Relaxed structures from a DFT study of the reaction O-Si(OEt)3* + H2O → O-Si(OH)(OEt)2* + EtOH (co-reactant's ligand exchange; following O-H* + Si(OEt)4 → O-Si(OEt)3* + EtOH; the grafted Si is bonded to one O of the surface) on α-cristobalite SiO2(101) with 4.9 single silanols per nm²

They can include metastable forms and reference structures, such as a clean host or a free molecule. Learned potentials proposed many of the starting structures, and made any amorphous part.

A slab (C6H32O68Si33), relaxed in r2SCAN+rVV10 with the first 40 atoms held:
139
Lattice="12.8567 0 0 -2.0524 12.6918 0 0 0 27.5" pbc="T T F"
H 7.08 2.814 6
H 3.353 5.987 6
H -0.375 9.16 6
H 8.755 12.333 6
H 1.73 0.184 6.474
H 10.859 3.357 6.474
H 7.132 6.53 6.474
H 3.405 9.703 6.474
O 5.86 1.102 7.332
O 2.133 4.275 7.332
O 11.262 7.448 7.332
O 7.535 10.621 7.332
Si 6.589 2.542 7.355
Si 2.862 5.715 7.355
Si -0.866 8.888 7.355
Si 8.264 12.061 7.355
Si 2.254 0.295 7.843
O 9.267 0.518 7.773
Si 11.383 3.467 7.843
O 5.539 3.691 7.773
Si 7.656 6.64 7.843
O 1.812 6.864 7.773
Si 3.929 9.813 7.843
O 10.941 10.037 7.773
O 0 2.816 7.898
O 9.129 5.989 7.898
O 5.402 9.162 7.898
O 1.675 12.335 7.898
Si 5.232 0.017 8.345
O 2.383 1.84 8.29
Si 1.505 3.19 8.345
O 11.512 5.013 8.29
Si 10.634 6.363 8.345
O 7.785 8.186 8.29
Si 6.907 9.536 8.345
O 4.058 11.358 8.29
O 7.806 2.577 8.414
O 4.078 5.75 8.414
O 0.351 8.923 8.414
O 9.481 12.096 8.414
Si 9.109 1.722 8.846
Si 5.376 4.887 8.848
Si 10.777 11.239 8.844
O 10.408 2.679 8.862
O 6.677 5.846 8.863
Si 1.654 8.065 8.856
O 2.95 9.029 8.863
O -0.771 12.188 8.867
O 5.232 0.637 9.832
O 1.557 3.862 9.808
O 10.656 7.011 9.824
O 6.881 10.166 9.836
O 8.961 1.137 10.344
O 5.183 4.241 10.314
O 10.54 10.672 10.337
O 1.507 7.5 10.364
O 0.184 2.151 11.204
Si 4.64 0.453 11.314
Si 0.908 3.598 11.252
O 9.191 5.411 11.283
Si 10.01 6.803 11.287
Si 6.296 9.985 11.331
O 5.465 8.603 11.413
O 1.854 11.706 11.431
O 3.597 1.64 11.644
O -0.155 4.761 11.598
O 9.032 8.034 11.636
O 5.328 11.227 11.715
Si 9.501 1.413 11.847
Si 5.716 4.497 11.822
Si -1.749 10.862 11.835
Si 1.996 7.667 11.902
O -0.281 10.2 11.937
O 7.177 3.847 12.043
O 10.963 0.775 12.095
O 5.856 6.075 12.073
O 9.628 2.987 12.158
O 3.465 7.069 12.169
O -1.573 12.423 12.226
Si 12.514 1.119 12.339
O 2.077 9.228 12.337
O 5.853 0.576 12.373
O 2.064 3.648 12.382
Si 8.696 4.297 12.353
O 11.199 6.781 12.387
Si 5.031 7.415 12.438
O 7.517 10.022 12.386
Si 1.213 10.583 12.396
Si -0.357 5.893 12.741
Si 3.385 2.798 12.763
O 4.674 3.77 12.833
O 0.933 6.865 12.823
Si 8.816 9.151 12.796
Si 5.121 12.422 12.783
O 8.464 0.693 12.85
O 10.113 10.123 12.869
O -0.109 1.797 13.807
O 8.788 4.86 13.868
O 5.446 7.74 13.95
O 1.184 11.149 13.911
H 0.81 1.821 14.114
O 3.024 2.132 14.203
H 9.652 5.125 14.201
O -0.664 5.184 14.174
H -0.416 4.257 14.262
O 8.62 8.499 14.26
O 4.846 11.851 14.282
H 7.77 8.064 14.412
H 3.621 1.453 14.561
H 5.112 8.435 14.582
H -1.28 11.932 14.691
H 4.026 12.202 14.682
H 0.648 8.459 14.983
H 2.258 7.784 15.255
H 5.15 10.347 15.255
O 4.537 0.053 15.452
Si 1.443 11.462 15.464
H -1.425 9.63 15.649
H 5.35 2.591 15.699
C 1.329 8.078 15.747
O 4.891 9.532 15.72
H 6.757 1.517 15.798
H 9.894 10.461 15.797
C -1.27 11.778 15.772
H 3.961 9.711 15.94
C 10.931 10.47 16.136
H 0.875 7.184 16.178
O 0.089 11.823 16.247
H -1.785 12.622 16.235
C 5.867 1.863 16.326
O 2.233 10.281 16.258
C 4.963 0.709 16.682
C 1.586 9.113 16.815
H 4.068 1.046 17.211
H 6.189 2.37 17.236
H 10.947 10.315 17.216
H 0.66 9.428 17.303
H 3.426 12.661 17.3
H 2.266 8.735 17.58

A slab (C6H32O68Si33), relaxed in r2SCAN+rVV10 with the first 40 atoms held:
139
Lattice="12.8567 0 0 -2.0524 12.6918 0 0 0 27.5" pbc="T T F"
H 7.08 2.814 6
H 3.353 5.987 6
H -0.375 9.16 6
H 8.755 12.333 6
H 1.73 0.184 6.474
H 10.859 3.357 6.474
H 7.132 6.53 6.474
H 3.405 9.703 6.474
O 5.86 1.102 7.332
O 2.133 4.275 7.332
O 11.262 7.448 7.332
O 7.535 10.621 7.332
Si 6.589 2.542 7.355
Si 2.862 5.715 7.355
Si -0.866 8.888 7.355
Si 8.264 12.061 7.355
Si 2.254 0.294 7.843
O 9.266 0.518 7.774
Si 11.383 3.467 7.843
O 5.539 3.691 7.774
Si 7.656 6.64 7.843
O 1.812 6.864 7.774
Si 3.929 9.813 7.843
O 10.942 10.037 7.774
O 0 2.816 7.898
O 9.129 5.989 7.898
O 5.402 9.162 7.898
O 1.675 12.335 7.898
Si 5.232 0.017 8.345
O 2.383 1.84 8.29
Si 1.505 3.19 8.345
O 11.512 5.013 8.29
Si 10.634 6.363 8.345
O 7.785 8.186 8.29
Si 6.907 9.536 8.345
O 4.058 11.358 8.29
O 7.806 2.577 8.414
O 4.078 5.75 8.414
O 0.351 8.923 8.414
O 9.48 12.096 8.414
Si 9.102 1.719 8.844
Si 5.381 4.891 8.848
Si 10.772 11.237 8.848
O 10.41 2.669 8.865
O 6.68 5.85 8.864
Si 1.651 8.067 8.854
O 2.953 9.022 8.864
O -0.775 12.187 8.867
O 5.263 0.638 9.842
O 1.506 3.784 9.847
O 10.702 7.02 9.814
O 6.938 10.181 9.824
O 8.86 1.145 10.326
O 5.221 4.294 10.341
O 10.519 10.65 10.329
O 1.482 7.502 10.362
O 9.357 5.263 11.191
O 5.533 8.492 11.236
Si 4.665 0.371 11.317
Si 0.949 3.559 11.344
Si 10.069 6.713 11.258
Si 6.315 9.91 11.283
O 1.79 11.666 11.261
O 0.221 2.125 11.466
O 8.991 7.859 11.615
O 3.668 1.578 11.725
O -0.073 4.755 11.708
O 5.304 11.097 11.679
Si 9.462 1.299 11.817
Si 5.785 4.509 11.845
Si 11.072 10.792 11.839
O 10.92 0.616 11.86
Si 1.994 7.691 11.887
O -0.307 10.14 11.907
O 7.262 3.898 12.044
O 3.467 7.072 12.104
O 9.642 2.855 12.229
O 5.877 6.076 12.205
Si 8.813 4.233 12.323
O 2.089 9.254 12.307
Si 1.186 10.593 12.304
O -1.642 12.33 12.3
O 5.825 0.333 12.44
Si 12.39 1 12.417
O 2.187 3.655 12.385
O 11.226 6.764 12.385
Si 5.019 7.434 12.352
O 7.5 9.888 12.383
Si 8.794 8.999 12.749
O 8.442 0.567 12.823
Si 3.482 2.777 12.792
O 4.785 3.728 12.844
Si -0.315 5.922 12.808
O 10.088 9.967 12.829
Si 5.141 12.234 12.828
O 0.965 6.914 12.862
O 9.007 4.931 13.788
O 5.201 8.053 13.842
O 1.178 11.275 13.767
O 12.24 1.468 13.945
H 9.905 4.889 14.148
H 6.105 8.234 14.13
H 8.709 7.349 14.247
O 8.474 8.283 14.179
O 3.143 2.232 14.284
O -0.67 5.307 14.263
O 5.1 11.637 14.319
H -0.042 2.112 14.394
H 4.401 11.037 14.632
H 3.619 1.464 14.681
H -0.053 4.661 14.655
H -0.328 8.889 14.713
H 1.798 2.95 15.024
H 2.987 8.388 14.977
H 6.545 1.596 15.117
H -1.167 11.227 15.066
O 0.912 3.281 15.31
H 10.883 8.88 15.346
Si 1.699 11.339 15.29
O 4.317 0.168 15.49
C -0.94 9.142 15.583
O 2.975 10.365 15.558
H 5.329 2.641 15.875
C 2.888 8.964 15.899
C -0.847 10.613 15.914
C 6.006 1.802 16.042
H 0.849 3.108 16.253
H 1.907 8.77 16.338
O 0.492 10.98 16.297
H -0.612 8.534 16.428
H 4.964 8.877 16.429
C 5.265 0.572 16.507
H 3.906 12.439 16.679
H 6.734 2.095 16.8
H -1.482 10.861 16.765
C 3.996 8.628 16.864
H 3.986 7.559 17.082
H 4.709 0.764 17.429
H 3.876 9.178 17.799

A slab (C6H30O67Si33), relaxed in r2SCAN+rVV10 with the first 40 atoms held:
136
Lattice="12.8567 0 0 -2.0524 12.6918 0 0 0 27.5" pbc="T T F"
H 7.08 2.814 6
H 3.353 5.987 6
H -0.375 9.16 6
H 8.755 12.333 6
H 1.73 0.184 6.474
H 10.859 3.357 6.474
H 7.132 6.53 6.474
H 3.405 9.703 6.474
O 5.86 1.102 7.332
O 2.133 4.275 7.332
O 11.262 7.448 7.332
O 7.535 10.621 7.332
Si 6.589 2.542 7.355
Si 2.862 5.715 7.355
Si -0.866 8.888 7.355
Si 8.264 12.061 7.355
Si 2.254 0.294 7.843
O 9.266 0.518 7.774
Si 11.383 3.467 7.843
O 5.539 3.691 7.774
Si 7.656 6.64 7.843
O 1.812 6.864 7.774
Si 3.929 9.813 7.843
O 10.942 10.037 7.774
O 0 2.816 7.898
O 9.129 5.989 7.898
O 5.402 9.162 7.898
O 1.675 12.335 7.898
Si 5.232 0.017 8.345
O 2.383 1.84 8.29
Si 1.505 3.19 8.345
O 11.512 5.013 8.29
Si 10.634 6.363 8.345
O 7.785 8.186 8.29
Si 6.907 9.536 8.345
O 4.058 11.358 8.29
O 7.806 2.577 8.414
O 4.078 5.75 8.414
O 0.351 8.923 8.414
O 9.48 12.096 8.414
Si 10.773 11.238 8.846
Si 9.11 1.721 8.851
O 10.408 2.68 8.862
Si 5.377 4.89 8.853
O 6.679 5.847 8.864
Si 1.65 8.065 8.854
O 2.953 9.021 8.865
O -0.774 12.184 8.867
O 5.252 0.628 9.845
O 1.527 3.844 9.814
O 10.682 7.011 9.819
O 6.918 10.169 9.83
O 5.189 4.293 10.344
O 10.499 10.663 10.328
O 8.959 1.154 10.353
O 1.463 7.502 10.36
O 0.162 2.116 11.238
O 9.219 5.329 11.196
Si 4.624 0.376 11.312
Si 0.892 3.562 11.263
Si 10.007 6.742 11.251
O 5.483 8.517 11.272
Si 6.277 9.932 11.29
O 1.767 11.656 11.271
O -0.162 4.734 11.621
O 8.982 7.937 11.592
O 3.613 1.584 11.677
O 5.285 11.144 11.66
Si 11.045 10.821 11.838
Si 9.449 1.376 11.882
Si 5.685 4.505 11.872
Si 1.937 7.677 11.899
O -0.346 10.152 11.92
O 10.92 0.763 12.141
O 7.165 3.901 12.102
O 3.412 7.076 12.135
O 5.799 6.075 12.221
O 9.57 2.945 12.256
Si 8.704 4.301 12.344
O 2.022 9.235 12.336
Si 1.151 10.594 12.32
O -1.643 12.37 12.262
O 5.776 0.355 12.445
Si 12.479 1.087 12.379
O 2.073 3.622 12.359
O 11.16 6.744 12.388
Si 4.963 7.447 12.377
O 7.458 9.922 12.395
O 8.384 0.629 12.825
Si 3.368 2.747 12.784
O 4.66 3.724 12.849
Si -0.383 5.873 12.751
O 0.893 6.865 12.837
Si 8.764 9.047 12.75
O 10.043 10.038 12.841
Si 5.102 12.27 12.822
O -0.114 1.76 13.84
O 8.906 5.023 13.798
O 1.142 11.279 13.779
O 5.152 8.057 13.869
H 0.813 1.787 14.126
O 2.941 2.133 14.217
H 9.803 4.973 14.156
O -0.733 5.174 14.181
H 8.661 7.359 14.211
H 6.053 8.26 14.15
O 8.462 8.303 14.168
H -0.364 4.299 14.344
O 5.079 11.657 14.305
H 4.376 11.069 14.633
H 3.48 1.437 14.654
H -0.335 8.87 14.721
H 6.43 1.684 15.086
H 3.002 8.38 15.075
H -1.182 11.2 15.092
Si 1.677 11.341 15.301
H 10.874 8.854 15.354
O 4.266 0.178 15.491
O 2.969 10.385 15.549
C -0.949 9.114 15.592
H 5.173 2.682 15.845
C -0.855 10.583 15.935
C 5.89 1.877 16.014
C 2.919 9.002 15.967
O 0.484 10.949 16.311
H -0.62 8.499 16.432
H 1.955 8.816 16.446
H 5.012 8.984 16.44
C 5.204 0.623 16.497
H 3.879 12.518 16.668
H 6.609 2.212 16.763
H -1.487 10.825 16.791
C 4.061 8.739 16.915
H 4.08 7.684 17.191
H 4.65 0.801 17.422
H 3.958 9.336 17.822

A slab (C4H26O67Si33), relaxed in r2SCAN+rVV10 with the first 40 atoms held:
130
Lattice="12.8567 0 0 -2.0524 12.6918 0 0 0 27.5" pbc="T T F"
H 7.08 2.814 6
H 3.353 5.987 6
H -0.375 9.16 6
H 8.755 12.333 6
H 1.73 0.184 6.474
H 10.859 3.357 6.474
H 7.132 6.53 6.474
H 3.405 9.703 6.474
O 5.86 1.102 7.332
O 2.133 4.275 7.332
O 11.262 7.448 7.332
O 7.535 10.621 7.332
Si 6.589 2.542 7.355
Si 2.862 5.715 7.355
Si -0.866 8.888 7.355
Si 8.264 12.061 7.355
Si 2.254 0.295 7.843
O 9.267 0.518 7.773
Si 11.383 3.467 7.843
O 5.539 3.691 7.773
Si 7.656 6.64 7.843
O 1.812 6.864 7.773
Si 3.929 9.813 7.843
O 10.941 10.037 7.773
O 0 2.816 7.898
O 9.129 5.989 7.898
O 5.402 9.162 7.898
O 1.675 12.335 7.898
Si 5.232 0.017 8.345
O 2.383 1.84 8.29
Si 1.505 3.19 8.345
O 11.512 5.013 8.29
Si 10.634 6.363 8.345
O 7.785 8.186 8.29
Si 6.907 9.536 8.345
O 4.058 11.358 8.29
O 7.806 2.577 8.414
O 4.078 5.75 8.414
O 0.351 8.923 8.414
O 9.481 12.096 8.414
Si 9.111 1.723 8.846
Si 1.646 8.064 8.849
Si 10.772 11.238 8.845
O 10.409 2.682 8.861
Si 5.378 4.892 8.858
O 6.68 5.847 8.863
O 2.953 9.015 8.868
O -0.772 12.183 8.868
O 1.546 3.835 9.82
O 10.69 7.017 9.815
O 6.917 10.14 9.843
O 5.266 0.613 9.85
O 8.965 1.155 10.346
O 1.413 7.49 10.342
O 10.488 10.667 10.328
O 5.194 4.331 10.364
O 0.198 2.075 11.216
O 9.217 5.331 11.172
Si 10.017 6.735 11.245
Si 4.652 0.342 11.32
Si 0.919 3.525 11.268
O 5.499 8.508 11.344
Si 6.303 9.917 11.319
O 1.813 11.612 11.281
O -0.151 4.68 11.632
O 8.998 7.93 11.598
O 3.627 1.538 11.682
O 5.328 11.145 11.681
Si 11.058 10.806 11.83
Si 9.473 1.392 11.866
Si 5.687 4.51 11.9
Si 1.915 7.628 11.871
O -0.332 10.131 11.863
O 3.393 7.013 12.026
O 10.938 0.764 12.117
O 7.174 3.917 12.105
O 9.595 2.962 12.233
Si 8.717 4.31 12.332
O 5.776 6.071 12.32
O 2.02 9.177 12.337
Si 1.159 10.546 12.302
O -1.626 12.349 12.275
Si 12.499 1.068 12.367
O 2.09 3.566 12.377
O 11.173 6.708 12.377
Si 4.904 7.429 12.397
O 7.488 9.905 12.419
O 5.8 0.335 12.457
O 8.406 0.667 12.816
Si 3.392 2.696 12.795
Si -0.382 5.825 12.752
O 0.899 6.811 12.831
Si 8.797 9.028 12.771
O 10.076 10.02 12.846
Si 5.149 12.286 12.83
O 4.676 3.683 12.853
O -0.11 1.762 13.822
O 8.928 5.035 13.782
O 1.121 11.196 13.777
O 4.886 8.059 13.903
H 0.807 1.756 14.136
H 9.826 4.987 14.14
O 2.992 2.061 14.229
O -0.742 5.131 14.182
H 8.66 7.322 14.2
O 8.542 8.28 14.19
H -0.408 4.238 14.327
H 5.727 8.342 14.278
O 5.169 11.697 14.32
H -0.343 8.74 14.468
H 3.511 1.34 14.638
H 4.462 11.102 14.637
H 3.198 9.33 14.997
H 6.374 1.541 15.279
H 10.966 8.589 15.298
O 3.156 10.248 15.288
Si 1.767 11.114 15.256
C -0.832 8.811 15.442
H -1.09 10.952 15.356
O 2.201 12.649 15.581
C -0.672 10.195 16.029
H 5.073 2.459 16.065
H -0.399 8.059 16.103
C 5.817 1.673 16.207
O 0.711 10.486 16.294
C 5.168 0.376 16.62
H 3.868 12.289 16.763
H 6.516 1.999 16.98
H -1.188 10.275 16.987
H 4.599 0.489 17.547

A slab (C4H26O67Si33), relaxed in r2SCAN+rVV10 with the first 40 atoms held:
130
Lattice="12.8567 0 0 -2.0524 12.6918 0 0 0 27.5" pbc="T T F"
H 7.08 2.814 6
H 3.353 5.987 6
H -0.375 9.16 6
H 8.755 12.333 6
H 1.73 0.184 6.474
H 10.859 3.357 6.474
H 7.132 6.53 6.474
H 3.405 9.703 6.474
O 5.86 1.102 7.332
O 2.133 4.275 7.332
O 11.262 7.448 7.332
O 7.535 10.621 7.332
Si 6.589 2.542 7.355
Si 2.862 5.715 7.355
Si -0.866 8.888 7.355
Si 8.264 12.061 7.355
Si 2.254 0.295 7.843
O 9.267 0.518 7.773
Si 11.383 3.467 7.843
O 5.539 3.691 7.773
Si 7.656 6.64 7.843
O 1.812 6.864 7.773
Si 3.929 9.813 7.843
O 10.941 10.037 7.773
O 0 2.816 7.898
O 9.129 5.989 7.898
O 5.402 9.162 7.898
O 1.675 12.335 7.898
Si 5.232 0.017 8.345
O 2.383 1.84 8.29
Si 1.505 3.19 8.345
O 11.512 5.013 8.29
Si 10.634 6.363 8.345
O 7.785 8.186 8.29
Si 6.907 9.536 8.345
O 4.058 11.358 8.29
O 7.806 2.577 8.414
O 4.078 5.75 8.414
O 0.351 8.923 8.414
O 9.481 12.096 8.414
Si 9.11 1.722 8.85
Si 10.773 11.237 8.845
O 10.409 2.679 8.863
Si 5.378 4.891 8.852
O 6.68 5.848 8.863
Si 1.65 8.065 8.854
O 2.952 9.022 8.864
O -0.773 12.185 8.868
O 5.242 0.624 9.843
O 1.542 3.83 9.823
O 10.682 7.011 9.818
O 6.906 10.179 9.828
O 5.194 4.304 10.346
O 10.499 10.655 10.324
O 8.954 1.153 10.353
O 1.468 7.494 10.357
O 0.168 2.105 11.236
O 9.233 5.317 11.192
Si 4.62 0.389 11.313
Si 0.903 3.549 11.271
Si 10.014 6.734 11.253
O 5.492 8.505 11.258
Si 6.28 9.919 11.291
O 1.777 11.667 11.329
O -0.15 4.724 11.621
O 8.983 7.922 11.6
O 3.614 1.599 11.67
O 5.272 11.112 11.7
Si 11.052 10.806 11.832
Si 9.459 1.371 11.877
Si 5.697 4.512 11.873
Si 1.944 7.672 11.895
O -0.337 10.145 11.908
O 10.927 0.752 12.127
O 7.174 3.901 12.095
O 3.422 7.074 12.132
O 5.814 6.079 12.236
O 9.575 2.936 12.26
Si 8.714 4.296 12.344
O 2.034 9.229 12.323
O -1.637 12.357 12.253
O 5.805 0.407 12.414
Si 12.486 1.072 12.371
O 2.064 3.595 12.394
O 11.171 6.734 12.384
Si 4.971 7.448 12.377
O 7.467 9.922 12.387
Si 1.15 10.581 12.354
Si -0.371 5.865 12.75
O 8.406 0.609 12.827
Si 3.385 2.748 12.796
O 4.666 3.736 12.845
O 0.905 6.856 12.833
Si 8.767 9.039 12.753
O 10.051 10.021 12.833
Si 5.102 12.286 12.803
O -0.119 1.741 13.837
O 8.915 5.017 13.796
O 1.111 11.209 13.834
O 5.163 8.091 13.858
H 0.801 1.739 14.144
O 3.028 2.109 14.239
H 9.808 4.958 14.163
O -0.72 5.164 14.179
H 6.072 8.197 14.169
O 8.43 8.309 14.168
H -0.35 4.29 14.341
H 8.698 7.386 14.256
O 4.965 11.742 14.323
H 4.498 10.921 14.547
H 3.651 1.48 14.658
H 2.781 8.285 14.815
H -1.466 11.435 14.782
H 5.515 0.098 15.134
Si 1.792 11.353 15.305
O 4.576 0.124 15.382
O 2.932 10.216 15.514
C 2.61 8.824 15.748
C -1.672 11.495 15.85
H 1.552 8.74 16.015
H 10.31 12.133 15.988
H 1.802 0.386 16.235
H 10.949 10.494 16.213
O 0.669 11.225 16.448
H 4.539 8.391 16.573
C -0.485 12.067 16.589
C 3.49 8.287 16.846
H 3.281 7.226 16.999
H -0.684 12.135 17.66
H 3.311 8.817 17.782

A slab (C4H26O67Si33), relaxed in r2SCAN+rVV10 with the first 40 atoms held:
130
Lattice="12.8567 0 0 -2.0524 12.6918 0 0 0 27.5" pbc="T T F"
H 7.08 2.814 6
H 3.353 5.987 6
H -0.375 9.16 6
H 8.755 12.333 6
H 1.73 0.184 6.474
H 10.859 3.357 6.474
H 7.132 6.53 6.474
H 3.405 9.703 6.474
O 5.86 1.102 7.332
O 2.133 4.275 7.332
O 11.262 7.448 7.332
O 7.535 10.621 7.332
Si 6.589 2.542 7.355
Si 2.862 5.715 7.355
Si -0.866 8.888 7.355
Si 8.264 12.061 7.355
Si 2.254 0.295 7.843
O 9.267 0.518 7.773
Si 11.383 3.467 7.843
O 5.539 3.691 7.773
Si 7.656 6.64 7.843
O 1.812 6.864 7.773
Si 3.929 9.813 7.843
O 10.941 10.037 7.773
O 0 2.816 7.898
O 9.129 5.989 7.898
O 5.402 9.162 7.898
O 1.675 12.335 7.898
Si 5.232 0.017 8.345
O 2.383 1.84 8.29
Si 1.505 3.19 8.345
O 11.512 5.013 8.29
Si 10.634 6.363 8.345
O 7.785 8.186 8.29
Si 6.907 9.536 8.345
O 4.058 11.358 8.29
O 7.806 2.577 8.414
O 4.078 5.75 8.414
O 0.351 8.923 8.414
O 9.481 12.096 8.414
Si 9.109 1.721 8.85
Si 10.772 11.237 8.846
O 10.408 2.679 8.862
Si 5.378 4.89 8.852
O 6.679 5.847 8.863
Si 1.651 8.064 8.853
O 2.952 9.022 8.865
O -0.773 12.183 8.868
O 5.25 0.632 9.84
O 1.542 3.834 9.821
O 10.683 7.011 9.819
O 6.906 10.179 9.829
O 5.194 4.297 10.344
O 10.492 10.662 10.327
O 8.952 1.15 10.351
O 1.472 7.485 10.353
O 0.175 2.1 11.227
O 9.242 5.313 11.196
Si 4.627 0.381 11.307
Si 0.909 3.544 11.27
Si 10.022 6.73 11.256
O 5.515 8.497 11.269
Si 6.292 9.918 11.297
O 1.791 11.653 11.291
O -0.144 4.717 11.628
O 8.992 7.917 11.61
O 3.611 1.579 11.678
O 5.28 11.103 11.715
Si 11.06 10.808 11.83
Si 9.461 1.364 11.875
Si 5.701 4.497 11.869
Si 1.954 7.663 11.889
O -0.33 10.141 11.878
O 10.931 0.743 12.113
O 7.181 3.889 12.084
O 3.434 7.07 12.126
O 5.82 6.064 12.235
O 9.584 2.928 12.258
Si 8.719 4.287 12.341
O 2.04 9.222 12.31
Si 1.159 10.574 12.316
O -1.629 12.357 12.259
O 5.802 0.388 12.418
Si 12.488 1.072 12.364
O 2.075 3.591 12.386
O 11.183 6.733 12.384
Si 4.985 7.436 12.379
O 7.487 9.927 12.386
O 8.408 0.606 12.827
Si 3.387 2.734 12.799
O 4.676 3.715 12.843
Si -0.362 5.862 12.753
O 0.917 6.851 12.832
Si 8.783 9.041 12.757
O 10.073 10.016 12.841
Si 5.105 12.28 12.818
O -0.129 1.752 13.825
O 8.914 5.004 13.796
O 1.113 11.214 13.791
O 5.174 8.066 13.864
H 0.784 1.748 14.151
O 3.012 2.112 14.242
H 9.803 4.937 14.171
O -0.713 5.174 14.187
H 6.081 8.194 14.171
O 8.451 8.319 14.178
H 8.706 7.393 14.265
O 4.977 11.745 14.338
H -0.328 4.31 14.367
H 4.457 10.956 14.575
H 3.607 1.476 14.687
H 2.901 8.276 14.831
H -1.588 12.094 15.024
H 5.463 0.114 15.252
H -0.594 9.834 15.297
Si 1.765 11.337 15.272
O 4.512 0.112 15.442
O 2.961 10.239 15.442
C 2.695 8.849 15.735
H 10.131 11.003 15.818
C -1.769 11.518 15.931
H 1.636 8.729 15.99
C -0.664 10.516 16.152
O 0.591 11.184 16.36
H 4.624 8.54 16.614
H -1.838 12.207 16.774
C 3.574 8.399 16.872
H -0.847 9.916 17.046
H 3.41 7.338 17.069
H 3.354 8.962 17.78

A slab (C4H26O67Si33), relaxed in r2SCAN+rVV10 with the first 40 atoms held:
130
Lattice="12.8567 0 0 -2.0524 12.6918 0 0 0 27.5" pbc="T T F"
H 7.08 2.814 6
H 3.353 5.987 6
H -0.375 9.16 6
H 8.755 12.333 6
H 1.73 0.184 6.474
H 10.859 3.357 6.474
H 7.132 6.53 6.474
H 3.405 9.703 6.474
O 5.86 1.102 7.332
O 2.133 4.275 7.332
O 11.262 7.448 7.332
O 7.535 10.621 7.332
Si 6.589 2.542 7.355
Si 2.862 5.715 7.355
Si -0.866 8.888 7.355
Si 8.264 12.061 7.355
Si 2.254 0.294 7.843
O 9.266 0.518 7.774
Si 11.383 3.467 7.843
O 5.539 3.691 7.774
Si 7.656 6.64 7.843
O 1.812 6.864 7.774
Si 3.929 9.813 7.843
O 10.942 10.037 7.774
O 0 2.816 7.898
O 9.129 5.989 7.898
O 5.402 9.162 7.898
O 1.675 12.335 7.898
Si 5.232 0.017 8.345
O 2.383 1.84 8.29
Si 1.505 3.19 8.345
O 11.512 5.013 8.29
Si 10.634 6.363 8.345
O 7.785 8.186 8.29
Si 6.907 9.536 8.345
O 4.058 11.358 8.29
O 7.806 2.577 8.414
O 4.078 5.75 8.414
O 0.351 8.923 8.414
O 9.48 12.096 8.414
Si 9.111 1.723 8.847
Si 1.646 8.064 8.849
Si 10.772 11.237 8.846
O 10.409 2.682 8.861
Si 5.377 4.892 8.858
O 6.679 5.847 8.864
O 2.953 9.016 8.867
O -0.773 12.183 8.868
O 5.269 0.616 9.848
O 1.544 3.833 9.822
O 10.689 7.018 9.815
O 6.912 10.146 9.841
O 8.967 1.153 10.346
O 1.42 7.486 10.341
O 10.489 10.662 10.326
O 5.192 4.328 10.362
O 0.205 2.077 11.227
O 9.227 5.329 11.176
Si 10.022 6.735 11.248
Si 4.657 0.346 11.319
Si 0.925 3.526 11.274
Si 6.308 9.923 11.32
O 1.82 11.615 11.279
O 5.517 8.506 11.353
O -0.141 4.683 11.644
O 9 7.926 11.605
O 3.629 1.538 11.682
O 5.325 11.142 11.694
Si 11.068 10.799 11.826
Si 9.481 1.387 11.864
Si 5.695 4.504 11.895
Si 1.928 7.629 11.867
O -0.321 10.126 11.853
O 3.406 7.014 12.025
O 10.946 0.756 12.111
O 7.182 3.907 12.089
O 9.605 2.957 12.23
Si 8.723 4.302 12.329
O 5.789 6.065 12.315
O 2.037 9.18 12.326
Si 1.169 10.544 12.295
O -1.616 12.343 12.267
Si 12.506 1.06 12.369
O 2.1 3.569 12.38
O 11.181 6.713 12.377
Si 4.919 7.424 12.4
O 7.506 9.926 12.406
O 5.806 0.344 12.455
O 8.415 0.663 12.817
Si 3.401 2.696 12.796
Si -0.373 5.835 12.757
O 0.911 6.82 12.832
Si 8.8 9.034 12.769
O 10.091 10.011 12.846
Si 5.151 12.291 12.836
O 4.687 3.68 12.853
O -0.105 1.736 13.831
O 8.923 5.022 13.783
O 1.127 11.188 13.773
O 4.906 8.044 13.909
H 0.813 1.734 14.143
O 3.004 2.06 14.232
H 9.814 4.96 14.155
O -0.733 5.158 14.194
H 8.671 7.344 14.218
O 8.513 8.296 14.188
H 5.753 8.308 14.286
O 5.165 11.715 14.331
H -0.356 4.29 14.375
H 3.52 1.336 14.636
H -0.497 8.692 14.551
H 4.469 11.107 14.644
H 3.212 9.312 15.008
O 3.164 10.234 15.283
H -1.051 10.992 15.34
Si 1.769 11.087 15.252
H 10.821 8.697 15.415
H 6.348 1.554 15.464
C -0.96 8.845 15.528
O 2.186 12.623 15.596
C -0.685 10.238 16.045
H 4.991 2.424 16.209
H -0.57 8.096 16.218
O 0.722 10.422 16.276
C 5.739 1.646 16.364
C 5.09 0.325 16.695
H 3.795 12.245 16.849
H -1.179 10.406 17.003
H 6.388 1.954 17.186
H 4.473 0.395 17.596
